Relaxed structures from a DFT study of H at the coincidence interface of Ru(0001) with O-terminated α-quartz SiO2(0001)

They can include metastable forms and reference structures, such as a clean host or a free molecule. Learned potentials proposed many of the starting structures, and made any amorphous part.

A slab (HO48Ru91Si20), relaxed in r2SCAN with the first 25 atoms held:
160
Lattice="9.4652 2.342 0 -6.7608 7.0261 0 0 0 37.14" pbc="T T F"
Si 2.09 1.326 15.209
Si 6.592 3.058 15.228
Si 3.557 6.033 15.206
Si -1.089 5.077 15.303
O 6.552 4.449 16.041
O 3.452 4.636 15.992
O 1.813 2.608 16.143
O -4.709 7.048 16.205
O 6.249 1.89 16.342
O -1.665 6.231 16.326
O 3.222 7.204 16.305
O -0.812 3.856 16.372
Ru -3.401 7.061 17.901
Ru -0.624 2.4 18.028
Ru 2.076 2.408 18.04
Ru 4.856 2.367 17.996
Ru -1.95 4.682 17.99
Ru 0.694 4.678 18.018
Ru 3.458 4.68 17.973
Ru 6.185 4.686 17.969
Ru 2.101 7.044 17.993
Ru -5.979 7.071 17.987
Ru -0.599 7.055 17.959
Ru 4.692 7.06 17.988
Ru 7.449 2.318 18.052
O -1.031 1.624 6.494
O 3.566 2.67 6.6
O -4.168 4.876 6.566
O 0.582 6.052 6.556
O -0.002 7.226 7.494
O -1.489 2.717 7.588
O 3.098 3.803 7.646
O -4.778 5.999 7.552
Si -0.611 1.424 8.044
Si 4.045 2.577 8.144
Si -3.84 4.811 8.147
Si 0.903 6.042 8.141
O 0.89 1.571 8.551
O 5.557 2.837 8.572
O -2.415 5.197 8.747
O 2.345 6.384 8.729
O 8.149 2.679 8.996
O 4.935 6.062 9.122
O 3.422 1.505 9.175
O 0.189 5.007 9.155
Si 6.693 2.538 9.673
Si 1.922 1.336 9.762
Si -1.272 4.866 9.829
Si 3.47 5.97 9.803
O -0.189 8.069 10.27
O -1.435 3.364 10.399
O 3.211 4.479 10.376
O -4.972 6.907 10.442
O 1.647 2.445 10.91
O 6.555 3.588 10.899
O -1.413 5.904 11.068
O 3.398 6.968 11.07
Si 2.36 3.741 11.547
Si -2.2 2.536 11.561
Si -0.808 7.316 11.562
Si -5.543 6.022 11.675
O 1.246 4.705 12.207
O -1.98 8.199 12.217
O 6.137 5.782 12.269
O 2.643 9.065 12.369
O -1.115 2.092 12.667
O 3.36 3.316 12.728
O -4.345 5.785 12.749
O 0.357 7.096 12.664
Si 1.145 5.86 13.339
Si -0.417 0.859 13.432
Si 4.317 2.202 13.368
Si -3.562 4.538 13.433
O 2.601 6.24 13.905
O 0.984 1.333 14.049
O 5.572 2.991 13.991
O -2.129 4.922 14.083
O 3.552 1.375 14.52
O 8.068 2.717 14.624
O 5.039 6.295 14.645
O 0.336 5.395 14.655
Ru -0.611 0.801 20.035
Ru 2.095 0.8 20.029
Ru -1.986 3.145 20.041
Ru 3.447 3.147 20.046
Ru -3.329 5.505 20.005
Ru -0.629 5.506 20.025
Ru 2.083 5.487 20.018
Ru 4.794 5.492 20.019
Ru -1.968 7.825 20.019
Ru 3.419 7.839 20.049
Ru 0.733 3.143 20.063
Ru 6.139 3.169 20.054
Ru 0.732 7.831 20.069
Ru -0.625 2.37 22.183
Ru 2.091 2.37 22.173
Ru 4.783 2.371 22.17
Ru 7.496 2.381 22.185
Ru -1.986 4.718 22.159
Ru 0.737 4.719 22.168
Ru 3.437 4.716 22.174
Ru 6.128 4.724 22.175
Ru 2.082 7.048 22.174
Ru -6.03 7.063 22.179
Ru -3.321 7.058 22.165
Ru -0.625 7.057 22.169
Ru 4.79 7.054 22.167
Ru -0.621 0.812 24.32
Ru 2.085 0.81 24.322
Ru -1.974 3.154 24.32
Ru 0.729 3.155 24.32
Ru 3.437 3.156 24.319
Ru 6.137 3.154 24.327
Ru -3.328 5.498 24.315
Ru -0.625 5.495 24.311
Ru 2.083 5.495 24.318
Ru 4.786 5.498 24.319
Ru -1.974 7.838 24.32
Ru 0.728 7.84 24.319
Ru 3.435 7.837 24.322
Ru 0.728 4.717 26.448
Ru -0.622 7.057 26.448
Ru -0.623 2.374 26.453
Ru 2.082 2.376 26.453
Ru 4.787 2.373 26.459
Ru 7.491 2.373 26.462
Ru -1.973 4.716 26.45
Ru 3.435 4.716 26.455
Ru 6.138 4.718 26.457
Ru -6.031 7.059 26.454
Ru -3.324 7.059 26.452
Ru 2.082 7.059 26.45
Ru 4.786 7.057 26.452
Ru -0.62 0.815 28.587
Ru 2.082 0.812 28.584
Ru -1.972 3.157 28.586
Ru 0.729 3.155 28.59
Ru 3.431 3.156 28.587
Ru 6.138 3.156 28.593
Ru -3.327 5.498 28.585
Ru -0.622 5.498 28.589
Ru 2.082 5.496 28.589
Ru 4.784 5.497 28.586
Ru -1.973 7.835 28.588
Ru 0.73 7.836 28.587
Ru 3.436 7.839 28.586
Ru -0.615 2.386 30.635
Ru 2.09 2.374 30.633
Ru -1.98 4.713 30.632
Ru 0.73 4.715 30.637
Ru 3.419 4.722 30.636
Ru -0.62 7.047 30.634
Ru -6.036 7.059 30.631
Ru -3.324 7.064 30.63
Ru 2.084 7.07 30.631
Ru 4.787 7.056 30.632
Ru 4.764 2.364 30.663
Ru 7.511 2.363 30.664
Ru 6.139 4.742 30.664
H 6.137 3.158 31.693

A slab (HO48Ru91Si20), relaxed in r2SCAN with the first 25 atoms held:
160
Lattice="9.4652 2.342 0 -6.7608 7.0261 0 0 0 37.14" pbc="T T F"
Si 2.09 1.326 15.209
Si 6.592 3.058 15.228
Si 3.557 6.033 15.206
Si -1.089 5.077 15.303
O 6.552 4.449 16.041
O 3.452 4.636 15.992
O 1.813 2.608 16.143
O -4.709 7.048 16.205
O 6.249 1.89 16.342
O -1.665 6.231 16.326
O 3.222 7.204 16.305
O -0.812 3.856 16.372
Ru -3.401 7.061 17.901
Ru -0.624 2.4 18.028
Ru 2.076 2.408 18.04
Ru 4.856 2.367 17.996
Ru -1.95 4.682 17.99
Ru 0.694 4.678 18.018
Ru 3.458 4.68 17.973
Ru 6.185 4.686 17.969
Ru 2.101 7.044 17.993
Ru -5.979 7.071 17.987
Ru -0.599 7.055 17.959
Ru 4.692 7.06 17.988
Ru 7.449 2.318 18.052
H 5.225 6.557 5.92
O -0.132 0.796 6.397
O 0.647 6.11 6.471
O 2.117 8.826 6.471
O 3.759 2.419 6.638
O -3.634 4.534 6.591
O 0.031 7.328 7.27
O 3.442 3.756 7.462
Si 0.239 0.145 7.92
Si -4.163 4.936 8.05
O -5.356 6.025 8.036
Si 0.711 6.092 8.098
Si 4.287 2.555 8.17
O 5.84 2.74 8.485
O 1.039 1.427 8.592
O 2.101 6.28 8.835
O -0.228 5.12 8.936
O -2.858 5.433 8.885
O 4.719 5.999 8.889
O 8.443 2.366 8.974
O 3.579 1.69 9.33
Si 6.975 2.425 9.601
Si 2.043 1.431 9.831
Si -1.597 5.014 9.791
Si 3.383 5.998 9.776
O -1.649 3.499 10.33
O -0.113 7.998 10.254
O 3.253 4.557 10.482
O -4.76 7.081 10.671
O 6.793 3.506 10.798
O 1.608 2.592 10.873
O 3.441 7.109 10.938
O -1.509 5.984 11.09
Si -2.165 2.524 11.497
Si 2.34 3.818 11.593
Si -0.829 7.367 11.56
Si -5.467 6.069 11.696
O 4.792 1.299 12.171
O 1.216 4.796 12.214
O 6.127 5.622 12.326
O 2.685 9.053 12.398
O -1.015 2.138 12.57
O 0.287 7.146 12.723
O 3.276 3.343 12.811
O -4.323 5.681 12.78
Si -0.4 0.894 13.392
Si 4.289 2.236 13.377
Si -3.544 4.433 13.442
Si 1.122 5.924 13.364
O 2.596 6.277 13.913
O 5.532 3.017 14.029
O 0.981 1.358 14.06
O -2.11 4.849 14.085
O 3.551 1.352 14.511
O 8.05 2.77 14.57
O 0.343 5.432 14.692
O 5.053 6.251 14.681
Ru -0.61 0.801 20.036
Ru 2.095 0.801 20.029
Ru -1.986 3.145 20.042
Ru 3.448 3.147 20.046
Ru -3.328 5.505 20.005
Ru -0.628 5.506 20.025
Ru 2.084 5.487 20.019
Ru 4.794 5.493 20.02
Ru -1.967 7.825 20.02
Ru 3.419 7.838 20.048
Ru 0.734 3.144 20.063
Ru 6.14 3.169 20.056
Ru 0.732 7.831 20.069
Ru -0.624 2.37 22.184
Ru 2.092 2.371 22.174
Ru 4.784 2.37 22.171
Ru 7.498 2.381 22.185
Ru -1.984 4.718 22.159
Ru 0.738 4.718 22.169
Ru 3.438 4.716 22.176
Ru 6.129 4.725 22.176
Ru 2.083 7.048 22.174
Ru -6.028 7.063 22.179
Ru -3.32 7.057 22.165
Ru -0.623 7.057 22.17
Ru 4.79 7.055 22.167
Ru -0.618 0.812 24.32
Ru 2.087 0.81 24.323
Ru -1.971 3.155 24.32
Ru 0.731 3.155 24.322
Ru 3.437 3.156 24.319
Ru 6.139 3.154 24.325
Ru -3.326 5.498 24.316
Ru -0.622 5.495 24.313
Ru 2.084 5.495 24.32
Ru 4.787 5.499 24.319
Ru -1.973 7.836 24.321
Ru 0.731 7.838 24.319
Ru 3.437 7.836 24.323
Ru -0.621 2.375 26.456
Ru 2.085 2.374 26.454
Ru 4.789 2.374 26.454
Ru 7.493 2.373 26.457
Ru -1.972 4.717 26.451
Ru 0.73 4.716 26.451
Ru 3.437 4.716 26.457
Ru 6.141 4.717 26.451
Ru -6.027 7.059 26.455
Ru -3.323 7.057 26.453
Ru -0.62 7.057 26.451
Ru 2.085 7.058 26.451
Ru 4.788 7.059 26.453
Ru -0.619 0.812 28.589
Ru 2.085 0.813 28.59
Ru -1.972 3.155 28.59
Ru 0.734 3.155 28.591
Ru 3.437 3.154 28.59
Ru 6.141 3.156 28.591
Ru -3.323 5.497 28.591
Ru -0.62 5.497 28.59
Ru 2.084 5.497 28.589
Ru 4.79 5.497 28.589
Ru -1.971 7.838 28.591
Ru 0.733 7.838 28.59
Ru 3.437 7.838 28.591
Ru -0.621 2.376 30.637
Ru 2.084 2.377 30.638
Ru 4.79 2.376 30.637
Ru 7.494 2.375 30.637
Ru -1.97 4.719 30.637
Ru 0.733 4.714 30.637
Ru 3.437 4.718 30.639
Ru 6.141 4.715 30.637
Ru -6.028 7.06 30.637
Ru -3.323 7.059 30.637
Ru -0.621 7.06 30.637
Ru 2.088 7.06 30.637
Ru 4.787 7.059 30.638

A slab (O48Ru91Si20), relaxed in r2SCAN with the first 25 atoms held:
159
Lattice="9.4652 2.342 0 -6.7608 7.0261 0 0 0 37.14" pbc="T T F"
Si 2.09 1.326 15.209
Si 6.592 3.058 15.228
Si 3.557 6.033 15.206
Si -1.089 5.077 15.303
O 6.552 4.449 16.041
O 3.452 4.636 15.992
O 1.813 2.608 16.143
O -4.709 7.048 16.205
O 6.249 1.89 16.342
O -1.665 6.231 16.326
O 3.222 7.204 16.305
O -0.812 3.856 16.372
Ru -3.401 7.061 17.901
Ru -0.624 2.4 18.028
Ru 2.076 2.408 18.04
Ru 4.856 2.367 17.996
Ru -1.95 4.682 17.99
Ru 0.694 4.678 18.018
Ru 3.458 4.68 17.973
Ru 6.185 4.686 17.969
Ru 2.101 7.044 17.993
Ru -5.979 7.071 17.987
Ru -0.599 7.055 17.959
Ru 4.692 7.06 17.988
Ru 7.449 2.318 18.052
O -0.198 0.685 6.411
O 0.675 6.149 6.467
O 2.085 8.736 6.488
O 3.723 2.428 6.644
O -3.626 4.596 6.561
O 0.099 7.363 7.239
O 3.402 3.739 7.459
Si 0.24 0.107 7.957
Si -4.149 4.915 8.008
O -5.386 5.991 8.089
Si 0.712 6.098 8.102
Si 4.274 2.556 8.174
O 5.827 2.732 8.478
O 1.027 1.419 8.578
O -0.289 5.161 8.896
O 4.721 5.967 8.858
O 2.084 6.251 8.867
O 8.425 2.358 8.981
O -2.93 5.447 8.992
O 3.566 1.695 9.332
Si 6.957 2.427 9.605
Si 2.025 1.446 9.826
Si -1.623 5.022 9.807
Si 3.408 5.993 9.763
O -1.621 3.499 10.337
O -0.128 8 10.258
O 3.281 4.561 10.498
O -4.782 7.121 10.699
O 1.589 2.63 10.839
O 6.781 3.514 10.794
O 3.464 7.113 10.921
O -1.482 5.969 11.123
Si -2.158 2.525 11.493
Si 2.341 3.829 11.585
Si -0.826 7.366 11.572
Si -5.465 6.068 11.695
O 4.791 1.296 12.178
O 1.222 4.811 12.21
O 6.136 5.622 12.328
O 2.682 9.028 12.413
O -1.014 2.12 12.568
O 0.294 7.163 12.736
O 3.256 3.326 12.811
O -4.317 5.682 12.777
Si -0.4 0.88 13.393
Si 4.285 2.236 13.379
Si -3.543 4.434 13.44
Si 1.122 5.932 13.364
O 2.596 6.279 13.918
O 5.526 3.022 14.033
O 0.979 1.35 14.063
O -2.112 4.848 14.09
O 3.554 1.353 14.52
O 8.05 2.766 14.577
O 0.342 5.433 14.692
O 5.053 6.251 14.68
Ru -0.61 0.801 20.037
Ru 2.095 0.801 20.029
Ru -1.986 3.145 20.042
Ru 3.448 3.147 20.047
Ru -3.328 5.505 20.006
Ru -0.628 5.506 20.025
Ru 2.084 5.487 20.019
Ru 4.794 5.493 20.021
Ru -1.967 7.825 20.02
Ru 3.419 7.838 20.048
Ru 0.734 3.144 20.063
Ru 6.14 3.169 20.056
Ru 0.732 7.831 20.07
Ru -0.624 2.371 22.185
Ru 2.092 2.371 22.174
Ru 4.784 2.37 22.171
Ru 7.498 2.381 22.186
Ru -1.984 4.718 22.159
Ru 0.738 4.719 22.169
Ru 3.438 4.716 22.176
Ru 6.129 4.725 22.176
Ru 2.083 7.048 22.174
Ru -6.028 7.063 22.179
Ru -3.32 7.057 22.165
Ru -0.623 7.057 22.17
Ru 4.79 7.055 22.168
Ru -0.618 0.812 24.32
Ru 2.087 0.81 24.323
Ru -1.971 3.155 24.32
Ru 0.731 3.155 24.322
Ru 3.437 3.156 24.319
Ru 6.139 3.154 24.325
Ru -3.326 5.498 24.317
Ru -0.622 5.495 24.313
Ru 2.084 5.495 24.321
Ru 4.787 5.499 24.319
Ru -1.973 7.836 24.321
Ru 0.731 7.838 24.32
Ru 3.437 7.836 24.323
Ru -0.621 2.375 26.457
Ru 2.085 2.374 26.454
Ru 4.789 2.374 26.454
Ru 7.493 2.373 26.457
Ru -1.972 4.717 26.451
Ru 0.731 4.716 26.452
Ru 3.437 4.716 26.457
Ru 6.141 4.717 26.451
Ru -6.027 7.058 26.455
Ru -3.323 7.057 26.453
Ru -0.62 7.057 26.451
Ru 2.085 7.058 26.452
Ru 4.788 7.059 26.453
Ru -0.619 0.812 28.59
Ru 2.085 0.813 28.59
Ru -1.972 3.155 28.59
Ru 0.734 3.155 28.591
Ru 3.437 3.154 28.59
Ru 6.141 3.156 28.591
Ru -3.323 5.497 28.592
Ru -0.62 5.497 28.59
Ru 2.084 5.497 28.589
Ru 4.79 5.496 28.589
Ru -1.971 7.838 28.591
Ru 0.733 7.838 28.59
Ru 3.437 7.838 28.592
Ru -0.621 2.376 30.637
Ru 2.084 2.377 30.639
Ru 4.79 2.376 30.637
Ru 7.494 2.375 30.638
Ru -1.97 4.718 30.637
Ru 0.733 4.714 30.637
Ru 3.437 4.718 30.639
Ru 6.141 4.715 30.637
Ru -6.028 7.06 30.638
Ru -3.323 7.059 30.637
Ru -0.621 7.06 30.637
Ru 2.088 7.06 30.637
Ru 4.787 7.059 30.638
